Relaxed structures: Fm-3m MgO(100) on P63/mmc Li3As(10-11)

8 cells of MgO(100) on 2 of Li3As(10-11), with [001] along [1-210]; the film is strained by +3.8% and +2.9% in the plane and −1.6% along its normal. The learned potential PET-MAD placed the film on the substrate, for up to three pairs of terminations. DFT then relaxed up to 6 Å on each side of the interface, with the rest of the substrate held and the rest of the film rigid, and the same atoms of each slab alone.

The interface (28 As, 84 Li, 72 Mg and 72 O atoms), relaxed in r2SCAN+rVV10:
256
Lattice="4.3449 0 0 0 17.2268 0 0 0 56" pbc="T T F"
Li 0.018 2.138 7.608
Li 2.19 10.751 7.608
Li 2.174 4.772 7.668
Li 0.002 13.385 7.668
Li 0.001 7.15 7.94
Li 2.174 15.764 7.94
As 2.174 8.472 8.529
As 0.002 17.085 8.529
As 0.003 4.481 8.846
As 2.175 13.095 8.846
Li 2.173 0.55 9.524
Li 0.001 9.164 9.524
Li 2.175 6.312 9.723
Li 0.002 14.925 9.723
Li 4.343 2.149 10.209
Li 2.171 10.762 10.209
Li 2.171 3.852 10.484
Li 4.343 12.465 10.484
Li 4.344 5.5 11.229
Li 2.174 8.484 11.237
Li 2.172 14.114 11.229
Li 0.001 17.098 11.237
As 2.173 1.623 11.803
As 0.001 10.236 11.803
As 2.172 6.146 12.339
As 0 14.759 12.339
Li 0 2.137 12.887
Li 0 7.873 12.89
Li 2.172 10.75 12.887
Li 2.172 16.486 12.89
Li 2.172 3.84 13.454
Li 0 12.453 13.454
Li 0 5.562 14.012
Li 2.172 14.175 14.012
Li 2.172 1.529 14.576
Li 2.172 7.265 14.579
Li 0 10.143 14.576
Li 0 15.879 14.579
As 0 3.233 15.143
As 2.172 11.846 15.143
As 0 7.813 15.708
As 2.172 16.427 15.708
Li 0 0.903 16.275
Li 2.172 3.78 16.272
Li 2.172 9.517 16.275
Li 0 12.394 16.272
Li 0 5.484 16.839
Li 2.172 14.097 16.839
Li 2.172 7.206 17.397
Li 0 15.819 17.397
Li 2.172 0.296 17.964
Li 0 3.173 17.961
Li 0 8.909 17.964
Li 2.172 11.786 17.961
As 2.172 4.876 18.528
As 0 13.49 18.528
As 0 0.844 19.092
As 2.172 9.457 19.092
Li 2.172 2.547 19.66
Li 0 5.424 19.657
Li 0 11.16 19.66
Li 2.172 14.038 19.657
Li 2.172 7.128 20.224
Li 0 15.741 20.224
Li 2.172 0.236 20.782
Li 0 8.85 20.782
Li 0 1.94 21.349
Li 2.172 4.817 21.346
Li 2.172 10.553 21.349
Li 0 13.43 21.346
As 0 6.52 21.913
As 2.172 15.134 21.913
As 2.172 2.487 22.477
As 0 11.101 22.477
Li 0 4.191 23.044
Li 2.172 7.068 23.041
Li 2.172 12.804 23.044
Li 0 15.681 23.041
Li 2.172 0.158 23.608
Li 0 8.771 23.608
Li 0 1.88 24.167
Li 2.172 10.493 24.167
Li 2.172 3.583 24.734
Li 0 6.461 24.731
Li 0 12.197 24.734
Li 2.172 15.074 24.731
As 2.374 8.18 25.316
As 4.144 16.793 25.316
As 4.322 4.125 25.827
As 2.195 12.739 25.827
Li 2.164 5.806 26.393
Li 0.009 14.419 26.393
Li 1.908 0.13 26.474
Li 0.265 8.741 26.476
Li 4.156 1.832 26.962
Li 2.36 10.445 26.959
Li 2.089 3.551 27.515
Li 0.082 12.163 27.516
Li 2.482 7.974 28
Li 4.037 16.587 27.999
Li 4.334 5.343 28.061
Li 2.184 13.957 28.061
As 1.464 1.235 28.776
As 0.711 9.849 28.777
As 2.195 5.712 29.127
As 4.323 14.325 29.127
Li 0.766 7.555 29.937
Li 1.409 16.168 29.937
Li 3.539 1.304 29.971
Li 1.234 3.518 29.976
Li 2.981 9.918 29.971
Li 0.942 12.132 29.976
Mg 1.19 1.25 31.876
O 3.356 1.282 31.863
O 1.124 3.426 31.879
Mg 1.124 5.575 31.898
O 1.009 7.721 31.892
Mg 0.985 9.864 31.875
O 3.164 9.895 31.863
O 1.05 12.039 31.879
Mg 1.05 14.188 31.898
O 1.165 16.334 31.892
Mg 3.304 3.517 32.006
Mg 3.188 7.612 31.973
Mg 3.215 12.131 32.006
Mg 3.332 16.226 31.973
O 3.314 5.559 32.092
O 3.206 14.173 32.093
O 1.134 1.266 33.968
Mg 3.307 1.262 33.972
Mg 1.114 3.419 34
O 3.285 3.39 34.02
O 1.108 5.569 34.029
Mg 1.052 7.723 33.994
O 3.225 7.75 34.009
O 1.04 9.88 33.968
Mg 3.212 9.875 33.972
Mg 1.061 12.032 34
O 3.234 12.003 34.02
O 1.067 14.182 34.029
Mg 1.122 16.336 33.994
O 3.295 16.364 34.009
Mg 3.274 5.573 34.056
Mg 3.246 14.186 34.056
Mg 1.106 1.264 36.055
O 3.279 1.263 36.064
O 1.099 3.41 36.069
Mg 3.272 3.403 36.073
Mg 1.093 5.571 36.073
O 3.266 5.572 36.085
O 1.073 7.732 36.066
Mg 3.246 7.738 36.069
Mg 1.068 9.877 36.055
O 3.241 9.876 36.064
O 1.075 12.023 36.069
Mg 3.248 12.017 36.073
Mg 1.082 14.185 36.073
O 3.254 14.185 36.085
O 1.101 16.345 36.066
Mg 3.273 16.352 36.069
O 1.087 1.264 38.132
Mg 3.26 1.264 38.132
Mg 1.087 3.417 38.132
O 3.26 3.417 38.132
O 1.087 5.571 38.132
Mg 3.26 5.571 38.132
Mg 1.087 7.724 38.132
O 3.26 7.724 38.132
O 1.087 9.877 38.132
Mg 3.26 9.877 38.132
Mg 1.087 12.031 38.132
O 3.26 12.031 38.132
O 1.087 14.184 38.132
Mg 3.26 14.184 38.132
Mg 1.087 16.337 38.132
O 3.26 16.337 38.132
Mg 1.087 1.264 40.192
O 3.26 1.264 40.192
O 1.087 3.417 40.192
Mg 3.26 3.417 40.192
Mg 1.087 5.571 40.192
O 3.26 5.571 40.192
O 1.087 7.724 40.192
Mg 3.26 7.724 40.192
Mg 1.087 9.877 40.192
O 3.26 9.877 40.192
O 1.087 12.031 40.192
Mg 3.26 12.031 40.192
Mg 1.087 14.184 40.192
O 3.26 14.184 40.192
O 1.087 16.337 40.192
Mg 3.26 16.337 40.192
O 1.087 1.264 42.251
Mg 3.26 1.264 42.251
Mg 1.087 3.417 42.251
O 3.26 3.417 42.251
O 1.087 5.571 42.251
Mg 3.26 5.571 42.251
Mg 1.087 7.724 42.251
O 3.26 7.724 42.251
O 1.087 9.877 42.251
Mg 3.26 9.877 42.251
Mg 1.087 12.031 42.251
O 3.26 12.031 42.251
O 1.087 14.184 42.251
Mg 3.26 14.184 42.251
Mg 1.087 16.337 42.251
O 3.26 16.337 42.251
Mg 1.084 1.263 44.314
O 3.258 1.262 44.3
O 1.086 3.416 44.3
Mg 3.256 3.416 44.314
Mg 1.084 5.569 44.314
O 3.258 5.569 44.3
O 1.086 7.722 44.3
Mg 3.256 7.723 44.314
Mg 1.084 9.876 44.314
O 3.258 9.876 44.3
O 1.086 12.029 44.3
Mg 3.256 12.029 44.314
Mg 1.084 14.183 44.314
O 3.258 14.182 44.3
O 1.086 16.336 44.3
Mg 3.256 16.336 44.314
O 1.085 1.262 46.358
Mg 3.261 1.263 46.376
Mg 1.088 3.416 46.376
O 3.257 3.415 46.358
O 1.085 5.568 46.358
Mg 3.261 5.57 46.376
Mg 1.088 7.723 46.376
O 3.257 7.722 46.358
O 1.085 9.875 46.358
Mg 3.261 9.876 46.376
Mg 1.088 12.03 46.376
O 3.257 12.028 46.358
O 1.085 14.182 46.358
Mg 3.261 14.183 46.376
Mg 1.088 16.336 46.376
O 3.257 16.335 46.358
Mg 1.088 1.261 48.427
Mg 3.26 3.414 48.427
Mg 1.088 5.568 48.427
Mg 3.26 7.721 48.427
Mg 1.088 9.874 48.427
Mg 3.26 12.028 48.427
Mg 1.088 14.181 48.427
Mg 3.26 16.334 48.427
O 3.259 1.261 48.451
O 1.087 3.415 48.451
O 3.259 5.568 48.451
O 1.087 7.721 48.451
O 3.259 9.875 48.451
O 1.087 12.028 48.451
O 3.259 14.181 48.451
O 1.087 16.335 48.451

The strained slab of Fm-3m MgO(100) alone (72 Mg and 72 O atoms), relaxed in r2SCAN+rVV10:
144
Lattice="4.3449 0 0 0 17.2268 0 0 0 30.24" pbc="T T F"
O 1.062 1.277 6.847
O 3.235 3.43 6.847
O 1.062 5.583 6.847
O 3.235 7.737 6.847
O 1.062 9.89 6.847
O 3.235 12.043 6.847
O 1.062 14.197 6.847
O 3.235 16.35 6.847
Mg 3.235 1.276 6.893
Mg 1.062 3.43 6.893
Mg 3.235 5.583 6.893
Mg 1.062 7.737 6.893
Mg 3.235 9.89 6.893
Mg 1.062 12.043 6.893
Mg 3.235 14.197 6.893
Mg 1.062 16.35 6.893
Mg 1.062 1.277 8.93
O 3.235 1.277 8.939
O 1.062 3.43 8.939
Mg 3.235 3.43 8.93
Mg 1.062 5.583 8.93
O 3.235 5.583 8.939
O 1.062 7.737 8.939
Mg 3.235 7.737 8.93
Mg 1.062 9.89 8.93
O 3.235 9.89 8.939
O 1.062 12.043 8.939
Mg 3.235 12.043 8.93
Mg 1.062 14.197 8.93
O 3.235 14.197 8.939
O 1.062 16.35 8.939
Mg 3.235 16.35 8.93
O 1.062 1.277 10.997
Mg 3.235 1.277 10.999
Mg 1.062 3.43 10.999
O 3.235 3.43 10.997
O 1.062 5.583 10.997
Mg 3.235 5.583 10.999
Mg 1.062 7.737 10.999
O 3.235 7.737 10.997
O 1.062 9.89 10.997
Mg 3.235 9.89 10.999
Mg 1.062 12.043 10.999
O 3.235 12.043 10.997
O 1.062 14.197 10.997
Mg 3.235 14.197 10.999
Mg 1.062 16.35 10.999
O 3.235 16.35 10.997
Mg 1.062 1.277 13.06
O 3.235 1.277 13.06
O 1.062 3.43 13.06
Mg 3.235 3.43 13.06
Mg 1.062 5.584 13.06
O 3.235 5.584 13.06
O 1.062 7.737 13.06
Mg 3.235 7.737 13.06
Mg 1.062 9.89 13.06
O 3.235 9.89 13.06
O 1.062 12.044 13.06
Mg 3.235 12.044 13.06
Mg 1.062 14.197 13.06
O 3.235 14.197 13.06
O 1.062 16.35 13.06
Mg 3.235 16.35 13.06
O 1.062 1.277 15.12
Mg 3.235 1.277 15.12
Mg 1.062 3.43 15.12
O 3.235 3.43 15.12
O 1.062 5.584 15.12
Mg 3.235 5.584 15.12
Mg 1.062 7.737 15.12
O 3.235 7.737 15.12
O 1.062 9.89 15.12
Mg 3.235 9.89 15.12
Mg 1.062 12.044 15.12
O 3.235 12.044 15.12
O 1.062 14.197 15.12
Mg 3.235 14.197 15.12
Mg 1.062 16.35 15.12
O 3.235 16.35 15.12
Mg 1.062 1.277 17.18
O 3.235 1.277 17.18
O 1.062 3.43 17.18
Mg 3.235 3.43 17.18
Mg 1.062 5.584 17.18
O 3.235 5.584 17.18
O 1.062 7.737 17.18
Mg 3.235 7.737 17.18
Mg 1.062 9.89 17.18
O 3.235 9.89 17.18
O 1.062 12.044 17.18
Mg 3.235 12.044 17.18
Mg 1.062 14.197 17.18
O 3.235 14.197 17.18
O 1.062 16.35 17.18
Mg 3.235 16.35 17.18
O 1.061 1.275 19.228
Mg 3.232 1.276 19.243
Mg 1.059 3.429 19.243
O 3.233 3.429 19.228
O 1.061 5.582 19.228
Mg 3.232 5.582 19.243
Mg 1.059 7.736 19.243
O 3.233 7.735 19.228
O 1.061 9.889 19.228
Mg 3.232 9.889 19.243
Mg 1.059 12.042 19.243
O 3.233 12.042 19.228
O 1.061 14.195 19.228
Mg 3.232 14.196 19.243
Mg 1.059 16.349 19.243
O 3.233 16.349 19.228
Mg 1.064 1.276 21.305
O 3.232 1.275 21.287
O 1.06 3.428 21.287
Mg 3.236 3.429 21.305
Mg 1.064 5.582 21.305
O 3.232 5.581 21.287
O 1.06 7.735 21.287
Mg 3.236 7.736 21.305
Mg 1.064 9.889 21.305
O 3.232 9.888 21.287
O 1.06 12.041 21.287
Mg 3.236 12.043 21.305
Mg 1.064 14.196 21.305
O 3.232 14.195 21.287
O 1.06 16.348 21.287
Mg 3.236 16.349 21.305
O 1.062 1.274 23.38
Mg 3.235 1.274 23.356
Mg 1.063 3.427 23.356
O 3.234 3.428 23.38
O 1.062 5.581 23.38
Mg 3.235 5.581 23.356
Mg 1.063 7.734 23.356
O 3.234 7.734 23.38
O 1.062 9.888 23.38
Mg 3.235 9.887 23.356
Mg 1.063 12.041 23.356
O 3.234 12.041 23.38
O 1.062 14.194 23.38
Mg 3.235 14.194 23.356
Mg 1.063 16.347 23.356
O 3.234 16.348 23.38

The interface (28 As, 84 Li, 72 Mg and 72 O atoms), relaxed in r2SCAN+rVV10:
256
Lattice="4.3449 0 0 0 17.2268 0 0 0 56" pbc="T T F"
Li 2.172 0.777 7.445
Li 4.344 9.391 7.445
Li 2.179 4.255 8.005
Li 0.007 12.868 8.005
Li 0.001 6.788 8.056
Li 2.174 15.401 8.056
As 2.174 8.45 8.495
As 0.002 17.064 8.495
As 0.006 4.546 9.163
As 2.179 13.159 9.163
Li 2.175 6.24 9.815
Li 0.003 14.853 9.815
Li 2.172 0.135 9.913
Li 0.001 2.103 9.923
Li 4.344 8.748 9.913
Li 2.173 10.716 9.923
Li 2.173 3.841 10.782
Li 0 12.455 10.782
Li 0.003 5.546 11.439
Li 2.175 14.159 11.439
Li 2.173 8.559 11.479
Li 0 17.173 11.479
As 2.174 1.547 11.948
As 0.001 10.161 11.948
As 2.175 6.167 12.513
As 0.003 14.781 12.513
Li 0 2.137 13.05
Li 2.172 10.75 13.05
Li 0 7.873 13.053
Li 2.172 16.486 13.053
Li 2.172 3.84 13.617
Li 0 12.453 13.617
Li 0 5.562 14.175
Li 2.172 14.175 14.175
Li 2.172 1.529 14.739
Li 2.172 7.265 14.742
Li 0 10.143 14.739
Li 0 15.879 14.742
As 0 3.233 15.306
As 2.172 11.846 15.306
As 0 7.813 15.871
As 2.172 16.427 15.871
Li 0 0.903 16.438
Li 2.172 3.78 16.435
Li 2.172 9.517 16.438
Li 0 12.394 16.435
Li 0 5.484 17.002
Li 2.172 14.097 17.002
Li 2.172 7.206 17.56
Li 0 15.819 17.56
Li 2.172 0.296 18.127
Li 0 3.173 18.124
Li 0 8.909 18.127
Li 2.172 11.786 18.124
As 2.172 4.876 18.691
As 0 13.49 18.691
As 0 0.844 19.255
As 2.172 9.457 19.255
Li 2.172 2.547 19.823
Li 0 5.424 19.82
Li 0 11.16 19.823
Li 2.172 14.038 19.82
Li 2.172 7.128 20.387
Li 0 15.741 20.387
Li 2.172 0.236 20.945
Li 0 8.85 20.945
Li 0 1.94 21.512
Li 2.172 4.817 21.509
Li 2.172 10.553 21.512
Li 0 13.43 21.509
As 0 6.52 22.076
As 2.172 15.134 22.076
As 2.172 2.487 22.64
As 0 11.101 22.64
Li 0 4.191 23.207
Li 2.172 7.068 23.204
Li 2.172 12.804 23.207
Li 0 15.681 23.204
Li 2.172 0.158 23.771
Li 0 8.771 23.771
Li 0 1.88 24.33
Li 2.172 10.493 24.33
Li 2.172 3.583 24.897
Li 0 6.461 24.894
Li 0 12.197 24.897
Li 2.172 15.074 24.894
As 1.966 8.182 25.48
As 0.197 16.794 25.478
As 0.022 4.126 25.99
As 2.149 12.74 25.99
Li 2.43 0.133 26.635
Li 2.179 5.808 26.557
Li 4.073 8.741 26.642
Li 4.335 14.419 26.554
Li 0.186 1.835 27.13
Li 1.981 10.447 27.116
Li 2.252 3.553 27.675
Li 4.259 12.165 27.683
Li 0.008 5.342 28.227
Li 1.853 7.976 28.164
Li 2.158 13.965 28.22
Li 0.299 16.59 28.162
As 2.865 1.238 28.937
As 3.616 9.854 28.942
As 2.147 5.714 29.288
As 0.018 14.33 29.292
Li 0.789 1.308 30.133
Li 3.091 3.519 30.14
Li 3.56 7.564 30.103
Li 1.346 9.926 30.134
Li 3.381 12.14 30.138
Li 2.918 16.168 30.097
O 0.97 1.288 32.025
Mg 3.135 1.256 32.038
O 3.2 3.431 32.042
O 1.16 9.902 32.026
Mg 3.34 9.871 32.039
O 3.273 12.047 32.042
Mg 3.2 5.582 32.058
Mg 1.137 7.62 32.138
O 3.315 7.728 32.056
Mg 3.274 14.195 32.064
Mg 0.993 16.231 32.135
O 3.159 16.339 32.054
Mg 1.02 3.524 32.168
Mg 1.109 12.138 32.169
O 1.01 5.567 32.254
O 1.119 14.179 32.258
Mg 1.017 1.268 34.135
O 3.19 1.273 34.131
Mg 1.112 9.882 34.136
O 3.283 9.887 34.132
O 1.039 3.397 34.182
Mg 3.21 3.425 34.163
Mg 1.05 5.58 34.218
O 3.216 5.575 34.192
Mg 3.272 7.729 34.157
O 1.099 7.757 34.172
O 1.089 12.01 34.183
Mg 3.263 12.039 34.164
Mg 1.078 14.193 34.221
O 3.257 14.189 34.194
Mg 3.202 16.343 34.157
O 1.029 16.37 34.172
O 1.045 1.27 36.227
Mg 3.217 1.27 36.218
Mg 1.052 3.41 36.236
O 3.224 3.417 36.231
O 1.058 5.579 36.248
Mg 3.231 5.578 36.236
Mg 1.078 7.745 36.233
O 3.25 7.738 36.229
O 1.083 9.883 36.227
Mg 3.256 9.884 36.219
Mg 1.076 12.023 36.236
O 3.249 12.03 36.232
O 1.07 14.192 36.249
Mg 3.242 14.192 36.237
Mg 1.05 16.359 36.233
O 3.223 16.352 36.229
Mg 1.064 1.271 38.295
O 3.236 1.271 38.295
O 1.064 3.424 38.295
Mg 3.236 3.424 38.295
Mg 1.064 5.578 38.295
O 3.236 5.578 38.295
O 1.064 7.731 38.295
Mg 3.236 7.731 38.295
Mg 1.064 9.884 38.295
O 3.236 9.884 38.295
O 1.064 12.038 38.295
Mg 3.236 12.038 38.295
Mg 1.064 14.191 38.295
O 3.236 14.191 38.295
O 1.064 16.345 38.295
Mg 3.236 16.345 38.295
O 1.064 1.271 40.355
Mg 3.236 1.271 40.355
Mg 1.064 3.424 40.355
O 3.236 3.424 40.355
O 1.064 5.578 40.355
Mg 3.236 5.578 40.355
Mg 1.064 7.731 40.355
O 3.236 7.731 40.355
O 1.064 9.884 40.355
Mg 3.236 9.884 40.355
Mg 1.064 12.038 40.355
O 3.236 12.038 40.355
O 1.064 14.191 40.355
Mg 3.236 14.191 40.355
Mg 1.064 16.345 40.355
O 3.236 16.345 40.355
Mg 1.064 1.271 42.414
O 3.236 1.271 42.414
O 1.064 3.424 42.414
Mg 3.236 3.424 42.414
Mg 1.064 5.578 42.414
O 3.236 5.578 42.414
O 1.064 7.731 42.414
Mg 3.236 7.731 42.414
Mg 1.064 9.884 42.414
O 3.236 9.884 42.414
O 1.064 12.038 42.414
Mg 3.236 12.038 42.414
Mg 1.064 14.191 42.414
O 3.236 14.191 42.414
O 1.064 16.345 42.414
Mg 3.236 16.345 42.414
O 1.063 1.269 44.463
Mg 3.233 1.27 44.477
Mg 1.061 3.423 44.477
O 3.235 3.423 44.463
O 1.063 5.576 44.463
Mg 3.233 5.576 44.477
Mg 1.061 7.73 44.477
O 3.235 7.729 44.463
O 1.063 9.883 44.463
Mg 3.233 9.883 44.477
Mg 1.061 12.036 44.477
O 3.235 12.036 44.463
O 1.063 14.189 44.463
Mg 3.233 14.19 44.477
Mg 1.061 16.343 44.477
O 3.235 16.343 44.463
Mg 1.065 1.27 46.539
O 3.234 1.269 46.522
O 1.062 3.422 46.522
Mg 3.238 3.423 46.539
Mg 1.065 5.577 46.539
O 3.234 5.575 46.522
O 1.062 7.729 46.522
Mg 3.238 7.73 46.539
Mg 1.065 9.883 46.539
O 3.234 9.882 46.522
O 1.062 12.035 46.522
Mg 3.238 12.037 46.539
Mg 1.065 14.19 46.539
O 3.234 14.189 46.522
O 1.062 16.342 46.522
Mg 3.238 16.343 46.539
O 1.063 1.268 48.614
Mg 3.237 1.268 48.591
Mg 1.065 3.421 48.591
O 3.236 3.422 48.614
O 1.063 5.575 48.614
Mg 3.237 5.575 48.591
Mg 1.065 7.728 48.591
O 3.236 7.728 48.614
O 1.063 9.882 48.614
Mg 3.237 9.882 48.591
Mg 1.065 12.035 48.591
O 3.236 12.035 48.614
O 1.063 14.188 48.614
Mg 3.237 14.188 48.591
Mg 1.065 16.341 48.591
O 3.236 16.342 48.614

The interface (28 As, 84 Li, 72 Mg and 72 O atoms), relaxed in r2SCAN+rVV10:
256
Lattice="4.3449 0 0 0 17.2268 0 0 0 57.6" pbc="T T F"
Li 2.176 3.833 7.045
Li 0.003 12.447 7.045
As 0.004 4.496 8.176
As 2.177 13.109 8.176
Li 2.173 5.994 8.611
Li 0.001 14.607 8.611
Li 0.002 2.257 9.313
Li 2.174 10.87 9.313
Li 2.174 3.838 9.836
Li 0.001 12.452 9.836
Li 0.001 5.63 10.37
Li 2.173 14.244 10.37
Li 2.173 8.547 10.664
Li 0.001 17.161 10.664
As 2.174 1.49 10.878
As 0.002 10.103 10.878
As 2.173 6.167 11.498
As 0 14.78 11.498
Li 0.001 2.177 12.042
Li 2.173 10.791 12.042
Li 0.002 7.839 12.087
Li 2.175 16.453 12.087
Li 2.171 3.849 12.639
Li 4.344 12.463 12.639
Li 0 5.563 13.179
Li 2.172 14.176 13.179
Li 2.172 1.529 13.723
Li 2.172 7.265 13.726
Li 0 10.143 13.723
Li 0 15.879 13.726
As 0 3.233 14.29
As 2.172 11.846 14.29
As 0 7.813 14.854
As 2.172 16.427 14.854
Li 0 0.903 15.421
Li 2.172 3.78 15.418
Li 2.172 9.517 15.421
Li 0 12.394 15.418
Li 0 5.484 15.985
Li 2.172 14.097 15.985
Li 2.172 7.206 16.543
Li 0 15.819 16.543
Li 2.172 0.296 17.111
Li 0 3.173 17.108
Li 0 8.909 17.111
Li 2.172 11.786 17.108
As 2.172 4.876 17.675
As 0 13.49 17.675
As 0 0.844 18.239
As 2.172 9.457 18.239
Li 2.172 2.547 18.806
Li 0 5.424 18.803
Li 0 11.16 18.806
Li 2.172 14.038 18.803
Li 2.172 7.128 19.37
Li 0 15.741 19.37
Li 2.172 0.236 19.928
Li 0 8.85 19.928
Li 0 1.94 20.495
Li 2.172 4.817 20.492
Li 2.172 10.553 20.495
Li 0 13.43 20.492
As 0 6.52 21.059
As 2.172 15.134 21.059
As 2.172 2.487 21.624
As 0 11.101 21.624
Li 0 4.191 22.191
Li 2.172 7.068 22.188
Li 2.172 12.804 22.191
Li 0 15.681 22.188
Li 2.172 0.158 22.755
Li 0 8.771 22.755
Li 0 1.88 23.313
Li 2.172 10.493 23.313
Li 2.172 3.583 23.88
Li 0 6.461 23.877
Li 0 12.197 23.88
Li 2.172 15.074 23.877
As 2.172 8.164 24.444
As 0 16.777 24.444
As 0 4.131 25.008
As 2.172 12.745 25.008
Li 2.172 0.099 25.573
Li 2.172 5.835 25.576
Li 0 8.712 25.573
Li 0 14.448 25.576
Li 0.002 1.807 26.071
Li 2.173 10.387 26.175
Li 0.002 12.09 26.636
Li 2.175 3.534 26.688
Li 0.002 16.77 27.142
Li 0.003 5.164 27.34
Li 2.175 8.104 27.317
Li 2.175 13.668 27.312
As 2.181 1.191 27.714
As 0.005 9.787 27.858
As 0.003 14.525 28.388
As 2.177 5.787 28.541
Li 2.175 16.019 28.451
Li 0.011 1.695 28.804
Li 0.003 7.396 28.844
Li 2.178 10.377 29.026
Li 0.006 12.165 29.405
Li 2.183 3.365 29.522
Li 2.181 13.888 29.935
Li 0.012 4.92 30.137
Li 2.186 1.022 30.353
Li 0.007 10.212 30.971
As 0.019 2.505 31.061
As 2.178 11.743 31.104
Li 0.018 12.9 32.087
Li 2.195 2.733 32.246
Mg 0.03 2.487 34.024
O 0.03 13.204 33.979
O 0.032 0.282 34.122
Mg 2.204 0.27 34.145
O 2.203 2.51 34.063
O 0.033 4.696 34.137
O 2.207 6.809 34.121
O 0.036 8.915 34.091
Mg 2.203 13.144 34.069
Mg 0.032 15.416 34.137
O 2.204 15.372 34.069
Mg 2.206 4.731 34.194
Mg 0.034 6.795 34.167
Mg 2.207 8.938 34.161
Mg 0.036 10.999 34.182
O 2.208 11.025 34.235
Mg 0.032 0.33 36.17
O 2.205 0.314 36.175
O 0.032 2.474 36.152
Mg 2.204 2.477 36.158
Mg 0.033 4.62 36.188
O 2.205 4.632 36.203
O 0.034 6.792 36.212
Mg 2.206 6.795 36.212
Mg 0.034 8.919 36.21
O 2.207 8.911 36.219
O 0.034 11.082 36.214
Mg 2.207 11.071 36.223
Mg 0.032 13.221 36.165
O 2.205 13.233 36.158
O 0.032 15.356 36.17
Mg 2.205 15.361 36.163
O 0.033 0.31 38.236
Mg 2.205 0.311 38.24
Mg 0.033 2.466 38.238
O 2.205 2.464 38.236
O 0.033 4.616 38.249
O 0.033 13.234 38.241
Mg 2.205 13.237 38.245
Mg 0.033 15.383 38.241
O 2.205 15.383 38.237
Mg 2.206 4.617 38.255
Mg 0.034 6.77 38.261
O 2.206 6.77 38.262
O 0.034 8.929 38.262
Mg 2.206 8.923 38.266
Mg 0.034 11.083 38.262
O 2.206 11.085 38.261
Mg 0.033 0.312 40.313
O 2.206 0.312 40.313
O 0.033 2.465 40.313
Mg 2.206 2.465 40.313
Mg 0.033 4.619 40.313
O 2.206 4.619 40.313
O 0.033 6.772 40.313
Mg 2.206 6.772 40.313
Mg 0.033 8.925 40.313
O 2.206 8.925 40.313
O 0.033 11.079 40.313
Mg 2.206 11.079 40.313
Mg 0.033 13.232 40.313
O 2.206 13.232 40.313
O 0.033 15.385 40.313
Mg 2.206 15.385 40.313
O 0.033 0.312 42.372
Mg 2.206 0.312 42.372
Mg 0.033 2.465 42.372
O 2.206 2.465 42.372
O 0.033 4.619 42.372
Mg 2.206 4.619 42.372
Mg 0.033 6.772 42.372
O 2.206 6.772 42.372
O 0.033 8.925 42.372
Mg 2.206 8.925 42.372
Mg 0.033 11.079 42.372
O 2.206 11.079 42.372
O 0.033 13.232 42.372
Mg 2.206 13.232 42.372
Mg 0.033 15.385 42.372
O 2.206 15.385 42.372
Mg 0.033 0.312 44.432
O 2.206 0.312 44.432
O 0.033 2.465 44.432
Mg 2.206 2.465 44.432
Mg 0.033 4.619 44.432
O 2.206 4.619 44.432
O 0.033 6.772 44.432
Mg 2.206 6.772 44.432
Mg 0.033 8.925 44.432
O 2.206 8.925 44.432
O 0.033 11.079 44.432
Mg 2.206 11.079 44.432
Mg 0.033 13.232 44.432
O 2.206 13.232 44.432
O 0.033 15.385 44.432
Mg 2.206 15.385 44.432
O 0.032 0.31 46.48
Mg 2.203 0.311 46.495
Mg 0.03 2.464 46.495
O 2.204 2.464 46.48
O 0.032 4.617 46.48
Mg 2.203 4.617 46.495
Mg 0.03 6.771 46.495
O 2.204 6.77 46.48
O 0.032 8.924 46.48
Mg 2.203 8.924 46.495
Mg 0.03 11.077 46.495
O 2.204 11.077 46.48
O 0.032 13.23 46.48
Mg 2.203 13.231 46.495
Mg 0.03 15.384 46.495
O 2.204 15.384 46.48
O 2.203 0.31 48.539
O 0.031 2.463 48.539
O 2.203 4.616 48.539
O 0.031 6.77 48.539
O 2.203 8.923 48.539
O 0.031 11.076 48.539
O 2.203 13.23 48.539
O 0.031 15.383 48.539
Mg 0.034 0.311 48.557
Mg 2.207 2.464 48.557
Mg 0.034 4.617 48.557
Mg 2.207 6.771 48.557
Mg 0.034 8.924 48.557
Mg 2.207 11.078 48.557
Mg 0.034 13.231 48.557
Mg 2.207 15.384 48.557
O 0.033 0.309 50.632
Mg 2.206 0.309 50.608
Mg 0.034 2.462 50.608
O 2.205 2.462 50.632
O 0.033 4.616 50.632
Mg 2.206 4.616 50.608
Mg 0.034 6.769 50.608
O 2.205 6.769 50.632
O 0.033 8.923 50.632
Mg 2.206 8.922 50.608
Mg 0.034 11.076 50.608
O 2.205 11.076 50.632
O 0.033 13.229 50.632
Mg 2.206 13.229 50.608
Mg 0.034 15.382 50.608
O 2.205 15.383 50.632
